Relaxed structures: P-3m1 SrMg2N2(10-11) on P-3m1 CaMg2N2(10-11)

1 cell of SrMg2N2(10-11) on 1 of CaMg2N2(10-11), with [1-210] along [1-210]; the film is strained by −2.2% and −4.2% in the plane and +2.1% along its normal. The learned potential PET-MAD placed the film on the substrate, for up to three pairs of terminations. DFT then relaxed up to 6 Å on each side of the interface, with the rest of the substrate held and the rest of the film rigid, and the same atoms of each slab alone.

The interface (7 Ca, 28 Mg, 28 N and 7 Sr atoms), relaxed in r2SCAN+rVV10:
70
Lattice="3.5231 0 0 -1.7616 6.768 0 0 0 51.2" pbc="T T F"
Mg -0.004 2.345 6.782
N 1.759 3.3 7.317
Ca 0.004 5.347 7.42
N -0.003 0.382 7.753
Mg 1.758 1.321 8.411
Mg 1.762 3.795 9.366
N 0 4.746 10.033
Ca 1.761 6.635 10.235
N 1.761 1.786 10.447
Mg -0.001 2.745 11.066
Mg 0 5.176 12.112
N 1.762 6.132 12.769
Ca 1.762 1.266 12.948
N 0 3.167 13.127
Mg 1.762 4.124 13.783
Mg 1.762 6.551 14.836
N 1.762 0.74 15.492
Ca 0 2.641 15.671
N 1.762 4.543 15.85
Mg 0 5.5 16.506
Mg 1.762 1.159 17.559
N 0 2.115 18.215
Ca 1.762 4.017 18.395
N 0 5.918 18.574
Mg 0 0.107 19.23
Mg 0.001 2.539 20.281
N 1.763 3.504 20.927
Ca 0.001 5.398 21.114
N 0.001 0.521 21.296
Mg 1.763 1.484 21.949
Mg 1.763 3.915 23
N 0.002 4.888 23.666
Ca -1.759 6.76 23.838
N 1.763 1.914 23.997
Mg 0.002 2.876 24.673
Mg 0.003 5.253 25.773
N 1.764 6.193 26.473
Sr 1.764 1.353 26.639
N 0.003 3.325 26.764
Mg 1.765 4.264 27.465
Mg 1.765 6.583 28.634
N 1.765 0.761 29.344
Sr 0.003 2.714 29.473
N 1.765 4.661 29.602
Mg 0.003 5.606 30.325
Mg 1.764 1.161 31.485
N 0.003 2.096 32.203
Sr 1.765 4.051 32.328
N 0.004 6.004 32.457
Mg 0.003 0.17 33.174
Mg 0.003 2.483 34.343
N 1.764 3.418 35.062
Sr 0.003 5.372 35.187
N 0.004 0.557 35.316
Mg 1.765 1.492 36.033
Mg 1.764 3.805 37.202
N 0.003 4.739 37.92
Sr 1.765 6.694 38.045
N 1.766 1.879 38.174
Mg 0.003 2.813 38.892
Mg 0.001 5.129 40.059
N 1.764 6.072 40.727
Sr 1.765 1.298 40.885
N 0.003 3.22 41.042
Mg 1.764 4.13 41.79
Mg 1.763 6.534 42.784
N 1.764 0.688 43.491
N 1.764 4.62 43.895
Sr 0.005 2.528 44.017
Mg 0.002 5.579 44.437

The slab of P-3m1 CaMg2N2(10-11) alone (7 Ca, 14 Mg and 14 N atoms), relaxed in r2SCAN+rVV10:
35
Lattice="3.5231 0 0 -1.7616 6.768 0 0 0 32" pbc="T T F"
Mg -0.004 2.345 7.111
N 1.759 3.3 7.647
Ca 0.004 5.347 7.75
N -0.003 0.382 8.082
Mg 1.758 1.321 8.741
Mg 1.762 3.795 9.696
N 0 4.746 10.362
Ca 1.761 6.635 10.564
N 1.761 1.786 10.776
Mg -0.001 2.745 11.395
Mg 0 5.176 12.442
N 1.762 6.132 13.098
Ca 1.762 1.266 13.277
N 0 3.167 13.456
Mg 1.762 4.124 14.112
Mg 1.762 6.551 15.165
N 1.762 0.74 15.821
Ca 0 2.641 16
N 1.762 4.543 16.179
Mg 0 5.5 16.835
Mg 1.762 1.159 17.889
N 0 2.115 18.545
Ca 1.762 4.017 18.724
N 0 5.918 18.903
Mg 0 0.107 19.559
Mg 0 2.536 20.612
N 1.762 3.496 21.231
Ca 0 5.412 21.431
N 0 0.518 21.653
Mg 1.762 1.475 22.307
Mg 1.762 3.956 23.265
N 0 4.898 23.917
Ca 1.762 6.69 24.252
N 1.762 1.982 24.351
Mg 0 2.938 24.879

The strained slab of P-3m1 SrMg2N2(10-11) alone (14 Mg, 14 N and 7 Sr atoms), relaxed in r2SCAN+rVV10:
35
Lattice="3.5231 0 0 -1.7616 6.768 0 0 0 32" pbc="T T F"
Mg 0.003 5.156 6.766
Sr 1.766 1.441 7.189
N 1.765 6.12 7.29
N 0.003 3.281 7.701
Mg 1.765 4.203 8.402
Mg 1.765 6.615 9.404
N 1.765 0.765 10.131
Sr 0.004 2.679 10.304
N 1.766 4.673 10.45
Mg 0.004 5.611 11.125
Mg 1.766 1.163 12.297
N 0.004 2.098 13.015
Sr 1.766 4.052 13.14
N 0.005 6.005 13.269
Mg 0.004 0.172 13.986
Mg 0.004 2.485 15.155
N 1.765 3.419 15.873
Sr 0.004 5.374 15.999
N 0.005 0.559 16.128
Mg 1.766 1.493 16.845
Mg 1.766 3.806 18.014
N 0.004 4.741 18.732
Sr 1.766 6.695 18.858
N 1.767 1.88 18.986
Mg 0.004 2.815 19.704
Mg 0.002 5.131 20.871
N 1.765 6.073 21.539
Sr 1.766 1.299 21.697
N 0.004 3.221 21.854
Mg 1.765 4.131 22.602
Mg 1.764 6.535 23.596
N 1.765 0.689 24.303
N 1.765 4.621 24.707
Sr 0.005 2.529 24.829
Mg 0.003 5.58 25.249
